Relaxed surfaces of Ca2Mn3O8 (C2/m)

Miller indices refer to the conventional cell with roughly a = 11.0 Å, b = 5.8 Å, c = 4.9 Å, beta = 109.8°. A slab's termination, or an adsorbate's site, needn't be the most stable one. Unless it was free, the lattice is the bulk crystal's, which may come from another functional.

A (31-1) slab (16 Ca, 24 Mn and 64 O atoms), relaxed in r2SCAN:
104
Lattice="9.9799 0 0 1.3417 10.2356 0 0 0 25.9126" pbc="T T F"
O 5.968 1.765 7.573
O 4.727 4.297 7.611
O 1.649 6.883 7.573
O 10.387 9.415 7.611
O 2.506 2.757 7.952
O 8.167 7.875 7.952
Mn 4.443 2.514 8.063
Mn 10.104 7.632 8.063
O 3.772 0.767 8.518
Ca 1.553 4.762 8.488
O 9.433 5.884 8.518
Ca 7.214 9.879 8.488
Ca 7.798 2.462 8.636
Ca 3.479 7.58 8.636
Mn 2.042 1.212 8.758
Mn 7.702 6.33 8.758
O 10.073 1.642 8.908
O 5.754 6.76 8.908
O 7.075 4.583 9.069
O 2.756 9.701 9.069
Mn 5.193 4.877 9.233
Mn 10.854 9.995 9.233
O 7.737 0.332 9.646
O 3.418 5.45 9.646
O 4.951 3.089 9.694
O 10.612 8.207 9.694
O 2.079 1.566 10.507
O 0.682 3.983 10.476
O 7.74 6.684 10.507
O 6.343 9.101 10.476
Mn 0.304 2.203 10.799
Mn 5.965 7.321 10.799
O 8.442 2.474 10.932
O 4.123 7.591 10.932
O 9.759 0.348 11.179
O 5.44 5.466 11.179
Mn 7.924 0.726 11.489
Ca 4.009 2.151 11.536
Ca 7.561 4.471 11.479
Mn 3.604 5.844 11.489
Ca 9.67 7.268 11.536
Ca 3.242 9.589 11.479
O 6.109 1.186 11.831
O 1.79 6.304 11.831
O 3.033 4.131 12.041
O 8.693 9.249 12.041
Mn 1.171 4.454 12.193
Mn 6.832 9.572 12.193
O 0.813 2.674 12.519
O 6.474 7.792 12.519
O 3.77 -0.001 12.573
O 9.431 5.117 12.573
O 8.117 1.118 13.339
O 3.798 6.235 13.339
O 6.754 3.56 13.393
O 2.435 8.678 13.393
Mn 6.396 1.78 13.72
Mn 2.077 6.898 13.72
O 4.535 2.104 13.872
O 10.196 7.222 13.872
O 1.458 5.048 14.081
O 7.119 10.166 14.081
Mn 3.963 0.391 14.424
Ca 9.987 1.763 14.434
Ca 3.559 4.084 14.376
Mn 9.624 5.509 14.424
Ca 5.667 6.881 14.434
Ca 9.219 9.202 14.376
O 2.128 0.769 14.734
O 7.789 5.887 14.734
O 9.105 3.761 14.981
O 4.786 8.879 14.981
Mn 7.263 4.032 15.114
Mn 2.944 9.149 15.114
O 6.885 2.252 15.436
O 5.488 4.668 15.405
O 2.566 7.369 15.436
O 11.149 9.786 15.405
O 2.616 3.145 16.219
O 8.277 8.263 16.219
O 4.149 0.785 16.267
O 9.81 5.903 16.267
Mn 2.374 1.357 16.68
Mn 8.035 6.475 16.68
O 0.492 1.652 16.844
O 6.153 6.769 16.844
O 7.474 4.593 17.004
O 3.155 9.71 17.004
Mn 5.526 5.023 17.154
Mn 11.187 10.141 17.154
Ca 9.749 3.773 17.277
Ca 5.43 8.891 17.277
O 8.115 0.35 17.395
Ca 6.014 1.473 17.424
O 3.795 5.468 17.395
Ca 1.695 6.591 17.424
Mn 3.124 3.721 17.85
Mn 8.785 8.838 17.85
O 5.062 3.477 17.961
O 10.722 8.595 17.961
O 2.841 1.937 18.302
O 1.599 4.47 18.339
O 8.502 7.055 18.302
O 7.26 9.587 18.339

A (110) slab (8 Ca, 12 Mn and 32 O atoms), relaxed in r2SCAN:
52
Lattice="4.933 0 0 1.8502 5.9452 0 0 0 34.2811" pbc="T T F"
O 1.894 3.291 7.691
O 5.865 5.879 7.853
Ca 4.859 2.144 8.067
Mn 2.321 4.78 8.385
O 4.028 4.122 8.877
O 1.429 0.59 9.05
Mn 4.895 5.686 9.471
O 3.995 1.28 10.094
O 1.598 4.807 10.075
Mn 0.621 0.508 10.84
Ca 3.123 3.167 10.921
O 4.017 5.42 11.14
O 1.192 2.115 11.541
O 4.967 0.259 12.586
O 3.993 2.879 12.968
Ca 4.917 5.095 13.191
Mn 0.617 1.867 13.287
O 2.175 1.069 13.982
O 1.458 3.479 14.114
Mn 3.083 2.609 14.604
O 4.709 1.741 15.092
O 3.992 4.148 15.219
Mn 5.55 3.351 15.92
Ca 1.246 0.121 15.998
O 2.175 2.338 16.238
O 6.127 4.965 16.619
O 4.972 3.105 17.662
O 3.991 5.733 18.043
Ca 3.07 2.004 18.283
Mn 5.55 4.719 18.361
O 2.174 3.922 19.062
O 4.54 0.384 19.188
Mn 3.084 5.461 19.677
O 4.708 4.592 20.166
O 2.141 1.056 20.299
Mn 3.699 0.259 20.994
Ca 1.249 2.975 21.089
O 2.173 5.192 21.312
O 4.282 1.866 21.694
O 3.124 0.011 22.739
O 2.149 2.651 23.141
Mn 3.695 1.617 23.441
Ca 3.043 4.903 23.359
O 0.32 0.846 24.186
O 4.568 3.263 24.206
Mn 1.271 2.385 24.81
O 2.887 1.535 25.231
O 2.138 3.948 25.403
Mn 3.845 3.291 25.896
Ca 6.24 5.927 26.213
O 5.234 2.192 26.428
O 4.272 4.78 26.59

A (111) slab (16 Ca, 24 Mn and 64 O atoms), relaxed in r2SCAN:
104
Lattice="6.2264 0 0 2.5138 15.0541 0 0 0 27.7128" pbc="T T F"
O 4.597 1.744 7.628
O 5.854 9.271 7.628
O 6.007 6.387 8.357
O 7.264 13.914 8.357
O 2.413 0.345 8.512
O 3.67 7.872 8.512
Mn 4.57 3.156 8.617
Mn 5.827 10.683 8.617
Ca 2.129 6.34 8.713
Ca 3.385 13.868 8.713
Mn 4.121 0.489 8.995
O 6.168 3.793 8.969
Mn 5.378 8.016 8.995
O 7.425 11.32 8.969
O 3.883 4.825 9.082
O 5.14 12.353 9.082
Ca 1.359 2.057 9.541
Ca 2.616 9.584 9.541
O 5.925 0.638 9.799
O 3.683 2.22 9.835
Mn 5.533 5.356 9.811
O 7.182 8.165 9.799
O 4.94 9.747 9.835
Mn 6.79 12.883 9.811
O 5.128 7.045 10.645
O 6.385 14.572 10.645
O 1.081 5.65 10.686
O 2.338 13.177 10.686
O 5.188 4.507 11.493
Mn 6.903 7.413 11.47
O 6.445 12.034 11.493
Mn 8.16 14.94 11.47
O 1.255 2.942 11.6
O 2.511 10.469 11.6
O 1.146 0.324 12.033
Ca 3.631 2.954 11.999
O 2.403 7.851 12.033
Ca 4.888 10.481 11.999
Mn 6.918 4.63 12.26
Mn 8.175 12.157 12.26
O 5.243 1.421 12.444
O 6.5 8.948 12.444
Ca 4.004 6.325 12.607
Ca 5.26 13.852 12.607
O 6.386 6.305 12.937
O 7.643 13.832 12.937
Mn 0.725 1.827 13.02
O 2.427 4.752 13.02
Mn 1.981 9.354 13.02
O 3.684 12.279 13.02
O 6.556 3.615 13.83
O 7.813 11.142 13.83
O 2.506 2.15 13.883
O 3.762 9.677 13.883
O 0.409 1.012 14.693
Mn 2.111 3.938 14.693
O 1.666 8.539 14.693
Mn 3.368 11.465 14.693
O 3.933 6.986 14.776
O 5.189 14.513 14.776
Ca 6.315 6.967 15.106
Ca 7.572 14.494 15.106
O 3.819 4.344 15.269
O 5.076 11.871 15.269
Mn 2.144 1.134 15.453
Mn 3.401 8.661 15.453
Ca 5.431 2.811 15.713
O 1.69 5.44 15.68
Ca 6.688 10.338 15.713
O 2.946 12.967 15.68
O 1.581 2.822 16.113
O 2.838 10.349 16.113
O 3.874 1.257 16.22
Mn 3.416 5.878 16.243
O 5.131 8.784 16.22
Mn 4.673 13.405 16.243
O 1.755 0.115 17.026
O 3.012 7.642 17.026
O 5.191 6.247 17.068
O 6.448 13.774 17.068
Mn 3.529 0.408 17.902
O 5.379 3.544 17.878
O 3.137 5.126 17.913
Mn 4.786 7.936 17.902
O 6.636 11.071 17.878
O 4.394 12.653 17.913
Ca 1.476 3.707 18.172
Ca 2.733 11.234 18.172
O 5.179 0.939 18.631
O 6.435 8.466 18.631
O 2.894 1.971 18.744
Mn 4.941 5.276 18.717
O 4.151 9.498 18.744
Mn 6.198 12.803 18.717
Ca 1.964 6.951 19
Ca 3.221 14.478 19
Mn 4.492 2.608 19.096
Mn 5.749 10.135 19.096
O 6.649 5.42 19.2
O 7.906 12.947 19.2
O 4.312 6.905 19.356
O 5.569 14.432 19.356
O 4.465 4.02 20.085
O 5.722 11.547 20.085

A (100) slab (8 Ca, 12 Mn and 32 O atoms), relaxed in r2SCAN:
52
Lattice="4.933 0 0 -0.0002 11.6452 0 0 0 24.8633" pbc="T T F"
Ca 3.067 0.001 7.882
Ca 3.067 5.823 7.882
O 0.143 0 8.685
O 0.143 5.823 8.685
O 2.213 1.64 8.843
O 4.718 2.912 8.846
O 2.214 4.184 8.843
O 2.213 7.463 8.843
O 4.717 8.734 8.846
O 2.214 10.006 8.843
Mn 0.652 1.427 9.815
Mn 0.652 4.396 9.816
Mn 0.652 7.25 9.815
Mn 0.652 10.219 9.816
Mn 3.126 2.912 9.854
Mn 3.126 8.734 9.854
O 1.461 2.911 10.843
O 1.461 8.734 10.843
O 1.227 0.001 10.869
O 4.023 1.6 10.871
O 4.024 4.223 10.871
O 1.227 5.823 10.869
O 4.023 7.423 10.871
O 4.023 10.046 10.871
Ca 3.092 0 12.175
Ca 3.092 5.823 12.175
Ca 4.924 2.912 12.689
Ca 4.924 8.734 12.689
O 1.622 0 14.02
O 3.992 1.312 13.992
O 1.855 2.911 13.995
O 3.992 4.511 13.992
O 1.622 5.823 14.02
O 3.992 7.134 13.992
O 1.855 8.734 13.995
O 3.992 10.333 13.992
Mn 4.89 0 15.009
Mn 2.431 1.484 15.048
Mn 2.431 4.338 15.048
Mn 4.89 5.822 15.009
Mn 2.431 7.307 15.048
Mn 2.431 10.161 15.048
O 3.298 0 16.017
O 0.869 1.271 16.021
O 0.869 4.551 16.02
O 3.298 5.822 16.018
O 0.869 7.094 16.021
O 0.869 10.373 16.02
O 2.94 2.911 16.179
O 2.94 8.734 16.179
Ca 0.016 2.911 16.981
Ca 0.016 8.733 16.981

A (001) slab (12 Ca, 18 Mn and 48 O atoms), relaxed in r2SCAN with the first 26 atoms held:
78
Lattice="6.2264 0 0 -0.781 10.2936 0 0 0 27.8641" pbc="T T F"
O 3.842 4.555 12.156
O 0.338 9.702 12.156
O 2.501 1.971 12.429
O 5.223 7.118 12.429
Mn 2.906 0.174 12.613
Mn 4.214 2.647 12.613
Mn 5.629 5.321 12.613
Mn 0.711 7.794 12.613
O 4.62 0.85 12.798
O 1.116 5.996 12.798
O -0.225 3.412 13.071
O 2.498 8.559 13.071
Ca 2.733 5.142 14.164
Ca -0.771 10.288 14.164
O 2.403 0.193 14.429
O 3.915 3.053 14.429
O 5.125 5.339 14.429
O 0.412 8.199 14.429
Mn 5.654 3.596 14.936
Mn 2.151 8.743 14.936
O -0.043 1.853 15.443
O 1.167 4.139 15.443
O 2.68 6.999 15.443
O 3.89 9.286 15.443
Ca 2.35 2.051 15.708
Ca 5.073 7.197 15.708
O 6.052 0.092 7.53
O 2.549 5.238 7.53
O 1.074 2.725 7.733
O 3.797 7.872 7.733
Mn 1.396 0.959 8.075
O 3.126 1.639 8.058
Mn 2.715 3.453 8.075
Mn 4.118 6.106 8.075
O -0.378 6.786 8.058
Mn 5.438 8.599 8.075
O 4.551 4.179 8.464
O 1.047 9.326 8.464
Ca 4.734 0.79 9.348
Ca 1.23 5.936 9.348
O 0.926 0.977 9.806
O 2.436 3.832 9.806
O 3.648 6.123 9.806
O 5.159 8.979 9.806
Mn 4.233 4.348 10.281
Mn 0.729 9.495 10.281
O 4.717 2.612 10.788
O -0.286 4.924 10.788
O 1.214 7.759 10.788
O 2.437 10.071 10.788
Ca 0.86 2.838 11.083
Ca 3.583 7.985 11.083
O 5.314 3.777 16.811
O 1.81 8.923 16.811
O 3.952 1.203 17.128
O 0.448 6.35 17.128
Mn 5.677 1.869 17.273
Mn 0.868 4.55 17.273
Mn 2.173 7.016 17.273
Mn 3.591 9.697 17.273
O 6.088 0.073 17.422
O 2.584 5.22 17.422
O 1.265 2.624 17.656
O 3.987 7.771 17.656
Ca 4.191 4.371 18.812
Ca 0.688 9.518 18.812
O 5.454 2.254 19.095
O 0.425 4.518 19.095
O 1.95 7.401 19.095
O 3.148 9.665 19.095
Mn 1.111 2.707 19.462
Mn 3.834 7.853 19.462
O 1.509 1.08 20.033
O 2.68 3.293 20.032
O 4.231 6.226 20.033
O 5.403 8.44 20.032
Ca 3.752 1.309 20.14
Ca 0.248 6.456 20.14

A (22-1) slab (20 Ca, 30 Mn and 80 O atoms), relaxed in r2SCAN:
130
Lattice="9.9799 0 0 -0.7139 12.4319 0 0 0 25.9801" pbc="T T F"
Ca 7.853 0.347 7.632
O 7.994 2.619 7.582
O 0.841 4.757 7.618
Ca 7.496 6.563 7.632
O 7.637 8.835 7.582
O 0.484 10.973 7.618
O 3.039 6.175 7.845
O 2.683 12.391 7.845
O 5.854 1.241 8.125
O 5.497 7.457 8.125
Mn 1.614 0.004 8.322
O 4.611 3.3 8.335
Mn 1.257 6.22 8.322
O 4.254 9.516 8.335
Mn 4.063 1.565 8.415
Mn 6.476 2.992 8.416
Mn 3.706 7.781 8.415
Mn 6.119 9.208 8.417
O 9.794 0.524 8.729
Ca -0.014 2.951 8.717
O 9.437 6.74 8.729
Ca -0.371 9.167 8.717
O 2.199 1.949 8.779
O 6.772 4.83 8.802
O 1.842 8.165 8.779
O 6.415 11.046 8.802
Ca 3.709 4.834 9.684
Ca 3.352 11.05 9.684
O 4.108 1.074 10.127
O 6.959 2.821 10.139
O 1.48 5.958 10.138
O 3.751 7.29 10.127
O 6.602 9.037 10.139
O 1.123 12.174 10.138
O 9.081 4.428 10.249
O 8.725 10.644 10.249
Mn 7.226 4.597 10.561
Mn 9.598 6.209 10.569
Mn 6.87 10.813 10.561
Mn 9.241 12.425 10.569
Mn 2.37 1.601 10.683
Mn 2.014 7.817 10.683
O 0.534 1.777 10.886
O 0.177 7.993 10.886
O 8.149 0.206 11.068
O 7.792 6.422 11.068
O 2.753 3.329 11.2
O 5.476 4.991 11.158
O 2.396 9.545 11.2
O 5.119 11.207 11.158
Ca 6.007 1.148 11.309
Ca 5.65 7.364 11.309
Ca 9.635 3.291 12.289
Ca 9.278 9.507 12.289
O 2.876 1.231 12.432
O -0.169 5.692 12.376
O 2.519 7.447 12.432
O -0.526 11.908 12.376
O 7.489 4.271 12.506
O 7.132 10.487 12.506
O 5.09 2.745 12.668
O 4.733 8.961 12.668
Mn 3.233 2.957 12.947
Mn 2.876 9.173 12.947
Mn 5.661 4.52 12.99
Mn 8.089 6.083 13.033
Mn 5.304 10.736 12.99
Mn 7.732 12.299 13.033
O 6.589 0.08 13.312
O 6.232 6.296 13.312
O 8.803 1.593 13.548
O 3.833 4.77 13.474
O 8.446 7.809 13.548
O 3.476 10.986 13.474
O 1.51 3.348 13.605
O 1.153 9.564 13.605
Ca 1.687 5.749 13.691
Ca 1.33 11.965 13.691
Ca 5.672 1.676 14.671
Ca 5.315 7.892 14.671
O 5.845 4.049 14.822
O 8.569 5.711 14.78
O 5.488 10.265 14.822
O 8.212 11.927 14.78
O 3.53 2.618 14.912
O 3.173 8.834 14.912
O 1.165 1.047 15.094
O 0.808 7.263 15.094
Mn 9.308 1.223 15.298
Mn 8.951 7.439 15.298
Mn 1.723 2.831 15.412
Mn 4.095 4.443 15.419
Mn 1.366 9.047 15.412
Mn 3.738 10.659 15.419
O 2.24 4.613 15.732
O 1.883 10.828 15.732
O 4.72 0.004 15.841
O -0.138 3.082 15.842
O 4.363 6.22 15.841
O -0.495 9.298 15.842
O 7.571 1.751 15.853
O 7.214 7.967 15.853
Ca 7.613 4.206 16.296
Ca 7.256 10.422 16.296
O 9.48 0.875 17.201
O 4.55 4.21 17.179
O 9.123 7.091 17.201
O 4.193 10.426 17.179
O 1.884 2.301 17.251
Ca 1.356 6.09 17.263
O 1.527 8.517 17.251
Ca 0.999 12.305 17.263
Mn 7.615 1.259 17.565
O 6.71 5.74 17.645
Mn 4.846 6.048 17.564
Mn 7.258 7.475 17.565
O 6.353 11.956 17.645
Mn 4.489 12.264 17.564
Mn 0.084 2.821 17.658
Mn -0.273 9.037 17.658
O 5.825 1.584 17.855
O 5.468 7.799 17.855
O 8.282 2.865 18.135
O 7.925 9.081 18.135
Ca 3.826 2.477 18.348
Ca 3.469 8.693 18.348
O 3.685 0.206 18.399
O 0.501 4.283 18.362
O 3.328 6.422 18.399
O 0.144 10.499 18.362

A (221) slab (20 Ca, 30 Mn and 80 O atoms), relaxed in r2SCAN:
130
Lattice="6.2264 0 0 -0.418 22.9082 0 0 0 27.938" pbc="T T F"
O 1.086 0.187 7.626
O 1.018 3.237 7.696
Ca 3.508 0.073 7.945
O 5.056 1.643 8.175
O 4.75 21.404 8.262
Mn 0.538 1.656 8.654
Mn 0.057 21.846 8.851
Mn 1.023 4.332 9.036
O 2.353 1.574 9.451
O 2.629 4.851 9.537
Ca 4.02 2.994 9.648
O 2.025 21.839 9.622
O 2.498 7.549 9.668
O 2.181 18.955 9.698
O 2.347 10.545 9.767
O 0.128 3.101 9.948
O 0.369 5.834 9.932
Ca 4.548 18.923 9.929
Ca 4.848 7.41 10.007
O 0.288 0.314 10.05
O -0.036 20.468 10.133
O 0.159 8.948 10.23
O 0.013 17.324 10.33
Mn 1.871 8.955 10.726
Mn 2.024 6.146 10.771
Mn 1.71 20.435 10.798
Mn 2.112 0.407 10.877
Mn 1.567 17.712 10.908
Mn 2.302 11.651 11.095
O 3.673 8.871 11.546
O 3.466 20.333 11.523
O 3.827 0.696 11.553
O 3.908 12.164 11.585
O 3.795 6.187 11.714
Ca 5.323 10.327 11.681
O 3.783 14.852 11.72
O 3.543 17.699 11.671
Ca 4.994 21.931 11.693
O 3.938 3.336 11.867
Ca -0.144 14.813 11.943
O 1.617 7.557 12.028
O 1.431 10.406 12.011
O 1.642 13.173 11.962
O 1.19 21.845 11.955
O 1.374 19.074 12.126
O 1.695 1.614 12.24
Ca 0.096 3.222 12.246
O 1.663 4.868 12.159
O 1.491 16.307 12.162
Mn 3.303 13.454 12.817
Mn 3.237 16.269 12.839
Mn 3.39 1.875 12.928
Mn 3.387 7.69 12.944
Mn 3.389 4.776 12.96
Mn 3.209 19.135 12.955
Ca 0.46 6.329 13.636
O 5.103 7.96 13.627
O 4.986 16.165 13.595
O 4.899 19.413 13.628
O 5.125 4.677 13.741
O 5.079 13.493 13.74
Ca 0.279 17.777 13.753
O 5.174 1.983 13.851
O 5.229 10.62 13.902
O 4.955 22.085 13.924
O 2.841 6.223 14.034
O 2.698 17.667 14.012
O 2.897 14.861 14.085
O 2.992 3.351 14.196
O 2.946 12.166 14.195
Ca 1.147 21.975 14.182
O 3.085 0.679 14.341
O 2.967 8.883 14.309
Ca 1.384 10.515 14.3
O 2.754 20.339 14.308
Mn 4.684 9.153 14.992
Mn 4.681 12.068 14.976
Mn 4.681 14.969 15.008
Mn 4.443 20.617 14.981
Mn 4.834 0.575 15.096
Mn 4.767 3.39 15.119
Ca 1.748 13.621 15.69
O 0.15 15.229 15.696
O 0.353 0.536 15.773
O 0.181 11.975 15.777
O 0.053 20.678 15.809
O 0.414 6.437 15.925
O 0.228 9.287 15.908
Ca 1.989 2.03 15.993
O 0.202 3.67 15.974
O 0.237 17.907 15.981
O 4.132 13.508 16.069
O 4.288 1.992 16.215
O 4.275 10.656 16.222
Ca 2.658 17.82 16.242
Ca 2.748 6.516 16.255
O 4.11 22.052 16.265
O 4.162 4.68 16.351
O 4.397 7.972 16.391
O 4.244 16.147 16.383
O 4.187 19.418 16.412
Mn 5.769 5.192 16.841
Mn -0.141 22.039 17.028
Mn -0.268 16.436 17.059
Mn -0.284 19.317 17.137
Mn -0.027 7.888 17.21
Mn -0.18 10.697 17.165
O 1.413 22.427 17.605
O 1.685 7.895 17.706
O 1.462 19.284 17.802
Ca 3.223 9.433 17.929
O 1.557 16.53 17.885
O 1.475 11.01 18.004
O 1.717 13.743 17.987
Ca 3.105 20.829 18.006
O 5.724 6.298 18.169
O 5.472 20.797 18.237
O 5.572 9.295 18.268
Ca 4.051 13.85 18.288
O 5.628 17.913 18.314
O 5.442 11.993 18.399
O 5.718 15.27 18.485
Mn 0.821 12.512 18.9
Mn 1.369 17.906 19.085
Mn 1.306 15.188 19.281
O 2.903 18.348 19.674
O 3.015 15.2 19.761
Ca 4.563 16.771 19.991
O 0.827 13.607 20.239
O 0.758 16.657 20.309

A (112) slab (12 Ca, 18 Mn and 48 O atoms), relaxed in r2SCAN with the first 30 atoms held:
78
Lattice="6.2264 0 0 -2.2468 12.0044 0 0 0 27.4486" pbc="T T F"
O 5.125 1.523 11.501
O 2.498 5.018 11.494
Mn 2.125 6.955 11.811
O 1.167 0.024 11.971
O 3.839 7.506 12.243
O 1.72 8.683 12.336
O 0.412 4.161 12.607
Mn 3.433 9.235 12.768
O 2.68 2.662 13.078
O 3.061 11.171 13.085
Ca -0.771 6.189 13.172
Mn 2.151 4.465 13.285
Ca 5.073 2.742 13.399
O 1.622 6.269 13.492
O -1.006 9.764 13.486
Mn -1.379 11.7 13.803
O 3.89 4.77 13.963
O 2.582 0.248 14.234
O 0.463 1.424 14.328
O 3.134 8.906 14.599
Mn 2.176 1.976 14.76
O 1.804 3.913 15.077
O -0.824 7.407 15.07
Ca 1.952 10.935 15.163
Mn -1.353 9.211 15.277
Ca 1.569 7.487 15.391
O 3.964 2.505 15.478
O -1.882 11.015 15.484
Mn 3.591 4.442 15.794
O 0.386 9.516 15.955
O 1.126 7.798 7.6
O 0.627 11.254 8.045
Mn 1.116 9.451 8.124
O 2.717 10.132 8.359
O -1.102 6.659 8.821
Mn 2.086 11.831 8.885
O 4.064 1.654 9.069
O 1.171 5.192 9.072
Mn 0.606 6.945 9.251
Ca 4.085 8.568 9.277
Ca 3.518 5.237 9.358
O 0.177 8.889 9.532
O 6.114 0.331 9.563
Mn 5.637 2.177 9.932
O 2.412 7.277 9.996
O 1.116 2.804 10.209
O 5.197 3.927 10.253
O 1.677 11.443 10.59
Mn 0.694 4.532 10.733
Ca 2.705 1.504 11.085
O 0.35 6.434 11.107
O 3.959 9.924 11.093
Mn 3.465 11.706 11.287
Ca 0.122 10.019 11.476
O -0.923 5.007 16.214
O 3.173 6.169 16.351
O 1.903 1.672 16.58
Mn 4.88 6.707 16.762
O 4.141 0.14 17.039
O 4.505 8.635 17.067
Ca 0.258 0.392 17.248
Ca 0.677 3.717 17.198
Mn 3.69 2.013 17.311
O 0.482 7.296 17.433
O 3.116 3.778 17.511
O 5.372 2.259 17.806
Mn 0.04 9.148 17.843
O -0.593 10.867 18.257
O 1.695 9.849 18.413
Mn 0.998 11.578 18.454
O 4.657 6.391 18.601
O 3.166 1.213 19.003
O 0.729 4.992 19.061
Mn 0.329 6.711 19.143
Ca 3.481 8.474 19.118
Ca 2.966 5.107 19.296
O -0.417 8.502 19.474
O 1.948 7.067 19.814
